Relaxed structures from a DFT study of an As dangling bond (backed by one Al, one Ga and one In) near the interface of Al2O3 on As-terminated In0.5Ga0.5As(001)

They can include metastable forms and reference structures, such as a clean host or a free molecule. Learned potentials proposed many of the starting structures, and made any amorphous part.

A reaction's end (Al58As56Ga24H4In24O81), relaxed in r2SCAN:
247
Lattice="11.849 0 0 0 11.7451 0 -0.5169 -0.4714 31.2563" pbc="T T T"
As 0.936 0.686 0.237
As 4.314 5.015 0.208
As 8.17 7.745 0.24
As 7.938 2.051 0.257
As 10.466 4.66 0.327
As 0.446 6.371 0.306
As 9.671 9.695 0.641
As 3.486 9.298 0.656
Ga 2.268 5.137 1.329
In 5.874 8.745 1.451
In 11.713 2.669 1.567
In 5.632 3.096 1.575
Ga 2.683 11.446 1.611
Ga 8.532 -0.002 1.742
Ga 8.969 5.883 1.845
In 11.755 8.523 1.861
H 3.484 6.601 2.674
As 4.153 1.328 2.957
As 7.377 4.378 3.114
As 10.072 1.337 3.153
As 7.273 10.175 3.191
As 1.367 4.072 3.278
As 1.421 10.095 3.3
As 4.486 7.457 3.436
As 10.133 7.256 3.468
In 5.694 -0.044 4.609
Ga 2.875 2.696 4.615
Ga 8.703 2.833 4.587
Ga 8.68 8.752 4.747
In 11.62 11.588 4.675
In 5.822 5.686 4.779
In 11.732 5.68 4.764
Ga 2.85 8.739 4.785
As 1.451 1.299 6.111
As 7.346 1.369 6.092
As 4.164 4.194 6.141
As 10.059 4.239 6.157
As 1.488 7.192 6.17
As 7.361 7.241 6.208
As 4.184 10.238 6.199
As 10.06 10.166 6.207
Ga 8.693 -0.089 7.606
In 5.772 2.781 7.644
In 11.703 2.777 7.59
Ga 2.815 5.696 7.604
Ga 8.732 5.759 7.633
In 11.692 8.654 7.629
Ga 2.788 -0.11 7.659
In 5.753 8.714 7.661
As 4.168 1.331 9.133
As 10.085 1.335 9.065
As 1.429 4.267 9.072
As 7.349 4.298 9.094
As 4.153 7.18 9.064
As 10.082 7.209 9.118
As 1.432 10.139 9.101
As 7.362 10.193 9.105
Ga 8.738 2.821 10.517
Ga 2.788 8.623 10.54
In 5.775 -0.127 10.622
In 11.67 -0.131 10.554
Ga 2.795 2.82 10.551
In 5.723 5.742 10.58
In 11.654 5.698 10.565
Ga 8.715 8.715 10.572
As 1.397 1.388 11.997
As 7.387 1.416 12.028
As 1.387 7.176 12.011
As 7.321 7.233 12.014
As 4.193 10.052 11.996
As 10.086 4.207 12.052
As 4.141 4.255 12.069
As 10.095 10.171 12.056
Ga 2.801 -0.155 13.305
Ga 8.67 5.714 13.408
Ga 8.774 -0.013 13.489
Ga 2.687 5.68 13.493
In -0.173 8.655 13.516
In -0.159 2.789 13.609
In 5.807 2.847 13.564
In 5.763 8.643 13.604
As 4.145 1.25 14.789
As 1.437 10.256 14.823
As 4.016 7.121 14.943
As 9.98 7.143 14.878
As 7.424 10.277 14.894
As 1.394 4.253 15.142
As 7.328 4.427 15.061
As 10.134 1.344 15.155
Ga 8.792 8.786 16.32
Ga 2.855 8.863 16.28
In 5.631 -0.199 16.369
Ga 2.785 2.525 16.409
Ga 8.703 2.934 16.471
In 11.53 5.785 16.491
In -0.084 -0.231 16.623
In 5.523 5.722 16.585
As 0.763 7.974 17.507
As 6.589 7.978 17.511
H 8.418 0.333 17.736
As 2.124 0.588 17.79
As 7.314 1.373 17.764
As 4.553 3.52 17.761
As 10.65 9.465 17.936
As 4.674 9.608 17.867
As 9.981 4.511 18.244
H 1.091 7.688 18.959
Al 2.991 3.963 19.437
O 9.592 -0.238 19.734
O 1.389 4.673 19.751
O 6.864 5.901 19.822
Al -0.179 3.75 19.865
Al 6.906 7.848 19.906
O -0.012 1.963 19.964
Al 8.62 5.713 19.965
Al 1.566 1.06 20.085
Al 7.454 1.752 20.192
O 6.928 9.619 20.19
O 4.503 0.362 20.313
O 8.764 7.489 20.384
Al 10.391 1.053 20.493
O 9.125 2.339 20.515
Al 8.318 10.676 20.513
O 2.73 2.509 20.647
O 3.803 5.173 20.557
Al 5.608 10.825 20.613
O 6.084 2.805 20.698
Al 4.485 1.976 20.753
O 7.111 0.173 20.942
Al 5.458 5.753 20.871
Al 2.11 5.85 21.042
O 5.437 7.52 21.082
O 1.143 -0.12 21.286
O 2.612 7.524 21.419
O 11.134 3.869 21.592
O 8.727 4.96 21.595
O 0.364 6.394 21.607
Al 9.838 8.25 21.642
O -0.315 8.897 21.846
O 9.123 9.876 21.87
Al 9.324 3.327 22.011
Al 4.126 8.319 22.013
O 4.713 10.038 22.006
O 10.496 0.741 22.271
O 6.223 5.134 22.399
Al 1.058 7.848 22.413
Al 0.647 10.403 22.373
O 4.403 2.66 22.491
Al 6.165 3.334 22.452
O 1.974 4.772 22.501
O 7.78 2.554 22.631
Al 0.171 4.992 22.637
Al 2.705 3.208 22.738
Al 7.909 5.902 22.91
O 9.271 7.168 22.965
O 1.913 9.389 23.052
Al 9.729 10.856 23.211
Al 11.403 1.847 23.334
O 1.232 2.428 23.299
Al 4.779 10.976 23.57
O 5.88 0.743 23.744
O 10.083 2.995 23.671
O 4.088 7.713 23.719
O 11.403 10.736 23.819
O 8.461 0.032 23.992
Al 7.46 1.488 24.008
O 3.522 0.512 24.109
O 1.205 7.281 24.117
O 7.079 7.072 24.206
O 6.106 3.146 24.301
O 11.426 5.16 24.324
Al 4.626 1.938 24.43
O 8.296 4.856 24.374
O 6.121 10.002 24.355
O 9.043 9.451 24.516
O 3.221 3.301 24.61
Al 8.793 7.731 24.591
Al 2.567 8.555 24.572
Al 5.388 7.184 24.779
O 3.755 9.963 24.848
Al 9.936 4.288 24.898
Al 7.699 10.463 24.942
O -0.035 1.404 25.013
Al 6.669 4.614 25.103
Al 1.522 2.396 25.2
O 5.114 5.477 25.268
Al -0.135 -0.286 25.4
Al 0.807 6.037 25.354
Al 3.009 -0.299 25.666
O 7.89 1.656 25.803
Al 3.599 4.609 25.818
O 2.482 5.907 25.941
O 9.576 6.97 25.908
O 1.35 10.736 25.941
Al 5.31 9.852 25.981
O 0.994 3.716 26.217
O 2.452 1.306 26.27
O 4.934 1.965 26.257
O 5.335 8.095 26.309
O 2.22 8.424 26.331
O 9.848 3.448 26.444
O 10.313 0.036 26.479
Al 9.519 1.663 26.6
O 7.093 10.29 26.58
O 6.819 4.072 26.744
Al 6.55 2.31 26.77
O 4.396 11.103 26.88
O 0.273 6.659 26.97
Al 10.551 7.573 27.201
O 11.145 9.25 27.24
Al 1.139 9.548 27.352
Al 3.495 2.023 27.535
O 3.493 3.843 27.461
Al 2.186 6.967 27.484
Al 1.142 3.656 27.966
Al 5.222 7.616 28.043
Al 10.62 10.818 27.985
O 3.865 6.515 28.226
Al 7.675 10.031 28.241
Al 9.701 3.698 28.317
Al 6.767 4.832 28.334
O 8.375 8.471 28.319
O 9.387 1.922 28.374
O 6.9 1.993 28.431
O 6.598 6.57 28.413
O 0.461 11.109 28.381
O 1.836 2.106 28.602
O 11.37 4.124 28.621
Al 4.741 11.2 28.647
O 8.472 4.915 28.729
O 1.712 5.314 28.661
O 1.771 8.423 28.671
O 9.044 11.108 28.717
O 10.292 6.789 28.779
O 4.699 9.146 28.784
O 4.446 1.316 28.892
Al 3.65 4.891 29.011
O 6.533 11.157 29.022
Al -0.066 5.804 29.116
Al 8.423 6.868 29.054
Al 8.01 0.804 29.223
O 5.446 4.064 29.183
O 2.968 11.014 29.201
Al 1.547 0.444 29.356
Al 3.06 9.25 29.601
Al 5.657 2.336 29.696
H 9.554 9.433 30.46

A reaction's end (Al58As56Ga24H4In24O81), relaxed in r2SCAN:
247
Lattice="11.849 0 0 0 11.7451 0 -0.5169 -0.4714 31.2563" pbc="T T T"
As 3.684 4.158 0.029
As 0.329 6.548 0.139
As 0.93 0.663 0.248
As 8.184 7.741 0.236
As 7.987 2.05 0.28
As 10.544 4.688 0.296
As 9.663 9.705 0.625
H 1.625 5.927 0.671
As 3.543 9.343 0.658
In 0.075 2.764 1.524
In 5.668 3.024 1.549
In 5.91 8.746 1.494
Ga 2.717 11.471 1.616
Ga 8.593 0.029 1.75
Ga 9.013 5.87 1.827
In 11.725 8.581 1.885
Ga 3.193 5.468 2.019
As 4.184 1.308 2.993
As 10.189 1.391 3.099
As 7.408 4.354 3.075
As 4.39 7.216 3.205
As 7.335 10.176 3.198
As 1.514 4.17 3.251
As 1.463 10.084 3.288
As 10.174 7.218 3.475
Ga 8.75 2.799 4.547
Ga 2.898 2.696 4.644
In 5.714 11.657 4.62
In 5.846 5.674 4.73
Ga 2.87 8.602 4.673
Ga 8.721 8.726 4.741
In 11.653 11.587 4.653
In -0.058 5.638 4.776
As 1.477 1.275 6.11
As 7.38 1.346 6.069
As 4.218 4.183 6.146
As 10.079 4.209 6.136
As 4.192 10.131 6.125
As 1.518 7.167 6.173
As 7.375 7.221 6.181
As 10.098 10.156 6.19
Ga 8.718 -0.11 7.589
In 5.815 2.752 7.637
In 11.721 2.751 7.584
Ga 2.852 5.671 7.602
Ga 8.748 5.731 7.607
In 11.721 8.644 7.618
In 5.77 8.683 7.645
Ga 2.821 11.568 7.609
As 4.193 1.284 9.094
As 10.104 1.311 9.061
As 1.451 4.243 9.061
As 7.377 4.276 9.089
As 4.178 7.157 9.066
As 10.102 7.187 9.092
As 1.461 10.117 9.095
As 7.381 10.168 9.085
In -0.156 -0.153 10.546
Ga 2.817 2.78 10.524
Ga 8.76 2.799 10.515
In 11.672 5.677 10.549
Ga 2.81 8.6 10.539
In 5.795 -0.152 10.607
In 5.746 5.715 10.577
Ga 8.734 8.691 10.554
As 1.416 1.368 11.99
As 7.4 1.394 12.021
As 10.105 4.191 12.048
As 1.4 7.154 12.005
As 7.34 7.213 12.006
As 4.212 10.035 11.993
As 10.111 10.149 12.044
As 4.154 4.223 12.053
Ga 2.816 -0.174 13.303
Ga 8.685 5.696 13.406
Ga 8.788 -0.035 13.482
Ga 2.7 5.652 13.483
In -0.161 8.634 13.51
In -0.144 2.771 13.604
In 5.817 2.824 13.559
In 5.779 8.622 13.599
As 4.15 1.236 14.793
As 1.445 10.239 14.819
As 4.028 7.099 14.935
As 9.99 7.127 14.878
As 7.437 10.26 14.891
As 1.403 4.235 15.144
As 7.333 4.411 15.058
As 10.143 1.328 15.151
Ga 2.862 8.843 16.271
Ga 8.802 8.769 16.322
In 5.64 -0.216 16.364
Ga 2.787 2.506 16.418
Ga 8.707 2.92 16.469
In 11.536 5.767 16.495
In -0.077 -0.248 16.622
In 5.531 5.707 16.588
As 0.771 7.959 17.508
As 6.591 7.968 17.514
H 8.418 0.323 17.743
As 2.121 0.575 17.807
As 7.313 1.363 17.763
As 4.541 3.513 17.78
As 10.658 9.45 17.939
As 4.673 9.596 17.862
As 9.971 4.508 18.252
H 1.104 7.675 18.96
Al 2.971 3.971 19.447
O 9.578 -0.242 19.745
O 1.368 4.677 19.765
O 6.848 5.906 19.834
Al -0.196 3.747 19.88
Al 6.889 7.851 19.912
O -0.025 1.958 19.978
Al 8.606 5.717 19.973
Al 1.552 1.052 20.102
Al 7.438 1.753 20.192
O 6.908 9.62 20.203
O 4.484 0.365 20.32
O 8.75 7.495 20.387
Al 10.374 1.052 20.503
O 9.108 2.338 20.522
Al 8.299 10.678 20.523
O 3.78 5.182 20.566
Al 5.588 10.828 20.625
Al 4.473 1.982 20.749
O 2.712 2.515 20.665
O 6.073 2.809 20.7
O 7.091 0.177 20.948
Al 5.438 5.759 20.879
Al 2.084 5.858 21.056
O 5.414 7.525 21.09
O 1.134 -0.128 21.308
O 2.584 7.529 21.448
O 11.118 3.864 21.609
O 8.709 4.962 21.603
O 0.338 6.395 21.628
Al 9.819 8.258 21.648
O -0.337 8.895 21.88
O 9.106 9.886 21.883
Al 9.303 3.326 22.019
Al 4.105 8.318 22.027
O 4.685 10.041 22.016
O 10.48 0.748 22.281
O 6.202 5.137 22.404
Al 0.627 10.4 22.398
O 4.392 2.661 22.494
Al 6.149 3.338 22.455
O 1.955 4.775 22.51
Al 1.029 7.835 22.462
O 7.76 2.556 22.641
Al 2.692 3.21 22.722
Al 0.152 4.993 22.657
Al 7.884 5.906 22.916
O 9.246 7.174 22.964
O 1.873 9.375 23.1
Al 9.709 10.871 23.226
Al 11.386 1.858 23.341
O 1.218 2.438 23.301
Al 4.754 10.977 23.581
O 10.054 2.993 23.68
O 4.068 7.717 23.735
O 5.861 0.742 23.767
O 11.384 10.76 23.841
O 8.442 0.053 24.008
Al 7.433 1.506 24.032
O 3.501 0.519 24.112
O 7.057 7.088 24.201
O 1.191 7.239 24.163
O 6.091 3.147 24.308
O 11.401 5.152 24.342
Al 4.608 1.946 24.44
O 8.269 4.863 24.385
O 6.094 9.998 24.36
O 9.015 9.471 24.52
O 3.212 3.321 24.613
Al 8.762 7.751 24.578
Al 2.546 8.54 24.602
Al 5.374 7.193 24.79
Al 9.907 4.289 24.901
O 3.727 9.968 24.866
Al 7.667 10.481 24.943
O -0.044 1.439 25.029
Al 6.649 4.61 25.119
Al 1.515 2.433 25.191
O 5.104 5.486 25.277
Al -0.145 -0.254 25.416
Al 0.812 5.96 25.412
Al 2.986 -0.281 25.672
O 7.855 1.662 25.837
Al 3.596 4.619 25.838
O 9.554 6.994 25.887
O 2.505 5.941 25.99
Al 5.283 9.864 25.992
O 1.333 10.762 25.967
O 1.011 3.801 26.19
O 2.437 1.34 26.259
O 4.918 1.981 26.269
O 5.311 8.103 26.321
O 9.824 3.456 26.449
O 2.187 8.436 26.359
O 10.3 0.061 26.492
Al 9.491 1.678 26.616
O 7.062 10.317 26.581
Al 6.525 2.32 26.815
O 6.786 4.082 26.765
O 4.378 11.133 26.879
O 0.234 6.635 27.036
Al 10.5 7.616 27.179
O 11.128 9.271 27.243
Al 1.123 9.571 27.377
Al 3.479 2.035 27.538
O 3.483 3.856 27.487
Al 2.22 6.991 27.525
Al 1.158 3.681 27.961
Al 10.597 10.839 27.996
Al 5.23 7.638 28.06
Al 7.648 10.071 28.241
Al 9.69 3.713 28.335
O 3.875 6.54 28.304
O 8.329 8.506 28.315
O 9.359 1.942 28.387
Al 6.754 4.837 28.358
O 6.6 6.581 28.403
O 0.437 11.116 28.402
O 6.865 2.067 28.493
O 1.8 2.107 28.575
O 11.368 4.156 28.566
Al 4.727 11.241 28.646
O 8.456 4.919 28.747
O 1.719 5.341 28.654
O 10.227 6.819 28.739
O 1.771 8.445 28.696
O 9.02 11.136 28.722
O 4.706 9.18 28.776
O 4.431 1.35 28.902
Al -0.077 5.874 28.921
Al 8.389 6.895 29.041
O 6.516 11.211 29.014
Al 3.652 4.895 29.072
Al 7.979 0.836 29.24
O 2.955 11.038 29.188
O 5.422 4.142 29.256
Al 1.529 0.458 29.366
Al 3.071 9.28 29.606
Al 5.599 2.394 29.761
H 9.6 9.41 30.455

A reaction's end (Al58As56Ga24H4In24O81), relaxed in r2SCAN:
247
Lattice="11.849 0 0 0 11.7451 0 -0.5169 -0.4714 31.2563" pbc="T T T"
As 0.94 0.732 0.228
As 4.377 5.071 0.232
As 7.82 2.054 0.274
As 8.13 7.747 0.258
As 10.653 4.827 0.395
As 0.671 6.497 0.481
As 3.464 9.333 0.63
As 9.611 9.713 0.642
In 5.14 2.764 1.168
In 5.776 8.635 1.549
In 11.814 2.752 1.566
Ga 2.63 11.43 1.616
Ga 8.495 -0.005 1.757
Ga 2.644 5.654 1.819
Ga 9.077 5.998 1.849
In 11.72 8.618 1.859
H 6.81 3.647 2.339
As 4.072 1.278 3.036
As 10.077 1.387 3.105
As 4.141 7.181 3.185
As 7.24 10.136 3.194
As 1.423 4.126 3.288
As 7.574 4.558 3.295
As 1.392 10.124 3.325
As 10.181 7.323 3.529
In 5.708 11.667 4.635
Ga 2.824 2.738 4.685
Ga 8.781 2.824 4.658
In 5.665 5.756 4.721
Ga 2.827 8.648 4.694
In 11.582 11.623 4.669
In 11.751 5.663 4.782
Ga 8.656 8.759 4.773
As 1.424 1.291 6.135
As 7.346 1.372 6.099
As 4.147 10.179 6.144
As 4.169 4.19 6.182
As 10.082 4.251 6.208
As 1.474 7.197 6.19
As 7.294 7.23 6.173
As 10.043 10.185 6.215
Ga 8.683 -0.085 7.622
In 11.711 2.778 7.637
Ga 2.806 5.705 7.62
Ga 8.683 5.761 7.622
In 11.675 8.664 7.629
Ga 2.774 11.594 7.634
In 5.777 2.772 7.667
In 5.731 8.718 7.653
As 4.152 1.306 9.115
As 10.073 1.335 9.084
As 1.432 4.275 9.097
As 7.339 4.297 9.11
As 4.146 7.185 9.075
As 10.05 7.212 9.099
As 1.42 10.133 9.108
As 7.343 10.19 9.104
Ga 8.732 2.823 10.532
Ga 2.776 8.62 10.548
In 5.76 -0.13 10.623
In 11.663 -0.133 10.563
Ga 2.795 2.807 10.551
In 5.71 5.744 10.59
In 11.63 5.708 10.558
Ga 8.699 8.714 10.57
As 1.393 1.385 12.001
As 7.375 1.412 12.029
As 1.371 7.173 12.011
As 7.313 7.232 12.019
As 4.183 10.048 12.001
As 4.136 4.245 12.07
As 10.081 4.21 12.058
As 10.084 10.166 12.054
Ga 2.795 -0.158 13.31
Ga 8.663 5.715 13.412
Ga 8.766 -0.016 13.489
Ga 2.677 5.674 13.489
In -0.182 8.655 13.517
In -0.162 2.791 13.611
In 5.804 2.845 13.57
In 5.755 8.643 13.609
As 4.142 1.247 14.79
As 1.43 10.253 14.824
As 4.008 7.116 14.939
As 9.974 7.143 14.879
As 7.418 10.277 14.896
As 1.392 4.252 15.144
As 7.325 4.425 15.063
As 10.129 1.341 15.152
Ga 8.787 8.784 16.32
Ga 2.852 8.861 16.278
In 5.627 -0.199 16.374
Ga 2.786 2.523 16.41
Ga 8.701 2.932 16.472
In 11.529 5.786 16.488
In -0.088 -0.232 16.623
In 5.519 5.721 16.582
As 0.759 7.975 17.506
As 6.586 7.975 17.508
H 8.422 0.329 17.736
As 2.124 0.584 17.785
As 7.317 1.369 17.767
As 4.562 3.515 17.753
As 10.645 9.464 17.934
As 4.671 9.603 17.866
As 9.984 4.51 18.239
H 1.084 7.685 18.959
Al 3.005 3.958 19.432
O 9.605 -0.238 19.732
O 1.402 4.672 19.739
O 6.874 5.899 19.815
Al -0.169 3.754 19.854
Al 6.917 7.849 19.902
O -0.005 1.967 19.956
Al 8.63 5.713 19.964
Al 1.573 1.066 20.078
Al 7.462 1.753 20.195
O 6.94 9.622 20.179
O 4.519 0.363 20.311
O 8.772 7.488 20.39
Al 10.402 1.055 20.491
O 9.134 2.34 20.514
O 3.817 5.171 20.55
Al 8.332 10.675 20.51
O 2.741 2.506 20.636
Al 5.626 10.829 20.616
O 6.092 2.804 20.702
Al 4.492 1.975 20.759
O 7.127 0.173 20.947
Al 5.471 5.753 20.868
Al 2.126 5.851 21.029
O 5.452 7.521 21.077
O 1.144 -0.109 21.28
O 2.632 7.528 21.395
O 11.141 3.876 21.579
O 8.738 4.964 21.593
O 0.38 6.401 21.583
Al 9.846 8.249 21.648
O -0.306 8.904 21.833
O 9.128 9.873 21.871
Al 9.336 3.33 22.008
Al 4.141 8.324 22.003
O 4.735 10.041 22.006
O 10.5 0.74 22.27
O 6.236 5.137 22.397
Al 1.079 7.862 22.377
Al 0.653 10.412 22.366
O 4.406 2.668 22.493
Al 6.175 3.337 22.455
O 1.981 4.776 22.49
O 7.793 2.556 22.632
Al 0.179 5.001 22.617
Al 2.709 3.216 22.751
Al 7.923 5.904 22.911
O 9.284 7.169 22.978
O 1.934 9.403 23.025
Al 9.735 10.85 23.212
Al 11.41 1.843 23.331
O 1.235 2.43 23.3
Al 4.794 10.982 23.569
O 5.89 0.753 23.737
O 10.1 3 23.666
O 4.102 7.715 23.706
O 11.409 10.729 23.816
O 8.472 0.025 23.999
Al 7.474 1.484 24.004
O 3.534 0.517 24.106
O 1.231 7.299 24.074
O 7.086 7.06 24.215
O 6.116 3.155 24.302
O 11.436 5.175 24.303
Al 4.632 1.947 24.426
O 8.315 4.855 24.37
O 6.137 10.014 24.36
O 9.055 9.441 24.521
O 3.219 3.304 24.611
Al 8.804 7.72 24.614
Al 2.58 8.565 24.554
Al 5.39 7.178 24.776
O 3.766 9.966 24.835
Al 9.957 4.291 24.895
O -0.036 1.395 25.007
Al 7.716 10.454 24.955
Al 6.683 4.628 25.099
Al 1.514 2.392 25.204
O 5.117 5.474 25.271
Al 0.817 6.078 25.305
Al -0.136 -0.292 25.399
Al 3.017 -0.301 25.658
O 7.898 1.659 25.797
Al 3.6 4.611 25.816
O 2.475 5.898 25.92
O 1.353 10.734 25.931
O 9.555 6.964 25.953
Al 5.319 9.845 25.977
O 0.968 3.69 26.227
O 2.452 1.299 26.265
O 4.932 1.989 26.252
O 5.335 8.089 26.303
O 2.239 8.429 26.313
O 9.859 3.449 26.444
O 10.312 0.032 26.482
Al 9.521 1.661 26.607
O 7.11 10.257 26.591
O 6.845 4.084 26.739
Al 6.555 2.324 26.75
O 0.291 6.707 26.879
O 4.413 11.106 26.864
Al 10.586 7.541 27.226
O 11.141 9.242 27.25
Al 1.137 9.54 27.332
Al 3.48 2.033 27.526
O 3.466 3.853 27.462
Al 2.146 6.962 27.469
Al 1.125 3.668 27.968
Al 5.209 7.609 28.036
Al 10.619 10.809 27.987
O 3.843 6.514 28.219
Al 9.704 3.705 28.3
Al 6.768 4.845 28.33
Al 7.685 10.013 28.257
O 9.379 1.931 28.38
O 6.9 1.98 28.407
O 6.598 6.578 28.417
O 8.407 8.463 28.371
O 0.458 11.114 28.374
O 1.834 2.114 28.599
Al 4.743 11.196 28.631
O 11.364 4.102 28.679
O 1.673 5.327 28.68
O 1.766 8.429 28.653
O 9.044 11.11 28.724
O 8.473 4.909 28.756
O 10.346 6.757 28.823
O 4.696 9.146 28.77
O 4.44 1.313 28.866
Al 3.632 4.899 29.012
O 6.536 11.151 29.021
O 5.434 4.06 29.145
Al 8.447 6.855 29.088
Al 7.994 0.794 29.224
O 2.967 11.021 29.178
Al 1.546 0.448 29.337
Al -0.078 5.737 29.333
Al 5.653 2.341 29.642
Al 3.052 9.257 29.577
H 9.513 9.449 30.468

A reaction's end (Al58As56Ga24H4In24O81), relaxed in r2SCAN:
247
Lattice="11.849 0 0 0 11.7451 0 -0.5169 -0.4714 31.2563" pbc="T T T"
As 0.934 0.738 0.222
As 7.944 2.07 0.24
As 4.135 4.707 0.202
As 8.12 7.739 0.257
As 10.65 4.831 0.402
H 5.243 5.73 0.397
As 0.671 6.499 0.497
As 3.471 9.354 0.633
As 9.603 9.699 0.641
In 11.805 2.753 1.568
In 5.793 8.717 1.559
Ga 2.651 11.467 1.606
Ga 8.524 0.002 1.75
In 5.721 2.939 1.686
Ga 2.624 5.71 1.905
Ga 9.006 5.936 1.861
In 11.693 8.608 1.889
As 4.107 1.302 3.016
As 10.085 1.384 3.113
As 7.388 4.415 3.114
As 4.185 7.187 3.185
As 7.255 10.17 3.213
As 1.419 4.112 3.303
As 1.397 10.132 3.307
As 10.137 7.282 3.517
Ga 8.691 2.829 4.58
In 5.658 11.662 4.646
Ga 2.849 2.72 4.681
In 5.716 5.716 4.697
Ga 2.809 8.637 4.68
In 11.589 11.617 4.674
In 11.72 5.641 4.783
Ga 8.654 8.748 4.773
As 1.423 1.291 6.133
As 7.324 1.36 6.084
As 4.128 10.149 6.148
As 4.171 4.199 6.17
As 10.023 4.225 6.164
As 1.456 7.182 6.172
As 7.286 7.226 6.168
As 10.04 10.178 6.209
Ga 8.669 -0.089 7.607
In 11.676 2.773 7.604
Ga 2.795 5.697 7.607
Ga 8.672 5.748 7.607
In 11.667 8.653 7.623
Ga 2.761 11.581 7.63
In 5.766 2.767 7.655
In 5.718 8.7 7.654
As 4.143 1.298 9.105
As 10.06 1.328 9.074
As 1.409 4.265 9.073
As 7.328 4.29 9.103
As 4.13 7.172 9.074
As 10.041 7.199 9.089
As 1.408 10.123 9.106
As 7.333 10.182 9.093
Ga 2.777 2.799 10.533
Ga 8.721 2.817 10.524
In 11.622 5.699 10.55
Ga 2.766 8.613 10.547
In 5.751 -0.137 10.614
In 11.651 -0.139 10.555
In 5.7 5.732 10.585
Ga 8.69 8.705 10.559
As 1.382 1.379 11.994
As 7.366 1.405 12.023
As 1.361 7.164 12.009
As 7.303 7.225 12.012
As 4.175 10.044 11.997
As 10.073 10.159 12.047
As 4.12 4.234 12.061
As 10.072 4.204 12.053
Ga 2.787 -0.162 13.306
Ga 8.655 5.709 13.406
Ga 8.758 -0.022 13.483
Ga 2.669 5.666 13.486
In -0.191 8.651 13.513
In -0.169 2.786 13.606
In 5.792 2.839 13.562
In 5.747 8.637 13.603
As 4.134 1.242 14.79
As 1.423 10.248 14.822
As 4.002 7.109 14.938
As 9.966 7.137 14.875
As 7.411 10.271 14.892
As 10.124 1.335 15.148
As 1.385 4.245 15.144
As 7.316 4.419 15.058
Ga 8.78 8.778 16.316
Ga 2.846 8.855 16.276
In 5.621 -0.206 16.371
Ga 2.779 2.518 16.411
Ga 8.695 2.926 16.466
In 11.523 5.783 16.485
In -0.094 -0.236 16.623
In 5.516 5.717 16.582
As 0.751 7.971 17.506
As 6.581 7.972 17.511
H 8.42 0.322 17.734
As 2.119 0.581 17.789
As 7.315 1.362 17.765
As 4.557 3.509 17.758
As 10.636 9.459 17.931
As 4.664 9.599 17.867
As 9.982 4.51 18.243
H 1.074 7.679 18.958
Al 3.005 3.964 19.436
O 9.61 -0.232 19.739
O 1.404 4.677 19.747
O 6.878 5.903 19.821
Al -0.169 3.76 19.858
Al 6.919 7.854 19.904
O -0.002 1.973 19.963
Al 8.633 5.717 19.969
Al 1.574 1.07 20.082
Al 7.467 1.755 20.19
O 6.943 9.627 20.181
O 4.525 0.371 20.311
O 8.774 7.493 20.397
Al 10.405 1.061 20.497
O 9.136 2.345 20.519
Al 8.336 10.679 20.513
O 3.82 5.176 20.554
Al 5.63 10.836 20.618
O 2.742 2.512 20.651
O 6.103 2.811 20.704
Al 4.501 1.984 20.752
Al 5.475 5.758 20.873
O 7.132 0.178 20.951
Al 2.129 5.856 21.035
O 5.456 7.527 21.082
O 1.146 -0.104 21.285
O 2.635 7.533 21.403
O 11.146 3.88 21.586
O 8.741 4.969 21.6
O 0.386 6.405 21.594
Al 9.851 8.254 21.653
O -0.301 8.907 21.84
O 9.133 9.879 21.875
Al 9.339 3.335 22.014
Al 4.145 8.331 22.005
O 4.738 10.048 22.009
O 10.502 0.75 22.277
O 6.24 5.143 22.403
Al 1.084 7.866 22.386
Al 0.658 10.415 22.369
O 4.416 2.67 22.492
Al 6.182 3.342 22.458
O 1.987 4.776 22.495
O 7.798 2.562 22.643
Al 0.186 5.003 22.624
Al 2.714 3.209 22.735
Al 7.927 5.911 22.917
O 9.296 7.172 22.983
O 1.939 9.408 23.031
Al 9.741 10.859 23.215
Al 11.415 1.853 23.336
O 1.243 2.43 23.303
Al 4.799 10.986 23.573
O 5.895 0.755 23.741
O 10.104 3.01 23.673
O 4.108 7.726 23.71
O 11.416 10.739 23.818
O 8.477 0.031 24.007
Al 7.477 1.488 24.011
O 3.537 0.522 24.11
O 1.239 7.304 24.084
O 7.097 7.075 24.218
O 6.118 3.159 24.308
O -0.402 5.179 24.312
Al 4.639 1.949 24.428
O 8.316 4.864 24.381
O 6.141 10.015 24.364
O 9.066 9.446 24.525
O 3.227 3.305 24.609
Al 8.819 7.724 24.619
Al 2.588 8.573 24.558
Al 5.402 7.192 24.776
O 3.774 9.975 24.844
Al 9.961 4.305 24.899
O -0.03 1.406 25.015
Al 7.722 10.454 24.956
Al 6.685 4.63 25.106
Al 1.53 2.396 25.205
O 5.124 5.487 25.261
Al 0.826 6.083 25.315
Al -0.127 -0.283 25.399
Al 3.025 -0.292 25.666
O 7.902 1.668 25.805
Al 3.611 4.619 25.802
O 2.487 5.904 25.933
O 1.362 10.742 25.932
O 9.578 6.967 25.953
Al 5.326 9.853 25.985
O 0.984 3.694 26.232
O 2.462 1.307 26.277
O 4.945 1.973 26.255
O 5.336 8.094 26.309
O 2.246 8.439 26.318
O 9.864 3.459 26.445
O 10.32 0.035 26.479
Al 9.534 1.667 26.596
O 7.117 10.258 26.592
Al 6.56 2.328 26.764
O 6.824 4.092 26.752
O 0.307 6.706 26.899
O 4.421 11.115 26.873
Al 10.597 7.544 27.238
O 11.154 9.245 27.26
Al 1.147 9.554 27.338
O 3.518 3.856 27.445
Al 3.505 2.036 27.532
Al 2.155 6.98 27.471
Al 1.109 3.659 27.972
Al 5.216 7.618 28.043
Al 10.63 10.817 27.988
O 3.844 6.525 28.244
Al 9.699 3.706 28.301
Al 6.763 4.845 28.347
Al 7.696 10.016 28.257
O 9.386 1.929 28.368
O 6.904 2.02 28.429
O 6.598 6.58 28.42
O 8.413 8.462 28.368
O 0.471 11.127 28.37
O 1.856 2.131 28.611
Al 4.756 11.216 28.641
O 11.359 4.102 28.681
O 1.69 5.294 28.695
O 1.779 8.441 28.658
O 9.055 11.111 28.72
O 8.471 4.91 28.759
O 10.351 6.755 28.831
O 4.709 9.157 28.776
O 4.458 1.337 28.896
Al 3.625 4.889 28.972
O 6.551 11.169 29.009
Al 8.449 6.857 29.094
Al 8.006 0.804 29.207
O 5.429 4.096 29.214
O 2.979 11.036 29.177
Al 1.556 0.458 29.345
Al -0.078 5.73 29.349
Al 3.065 9.273 29.582
Al 5.673 2.353 29.702
H 9.514 9.43 30.469
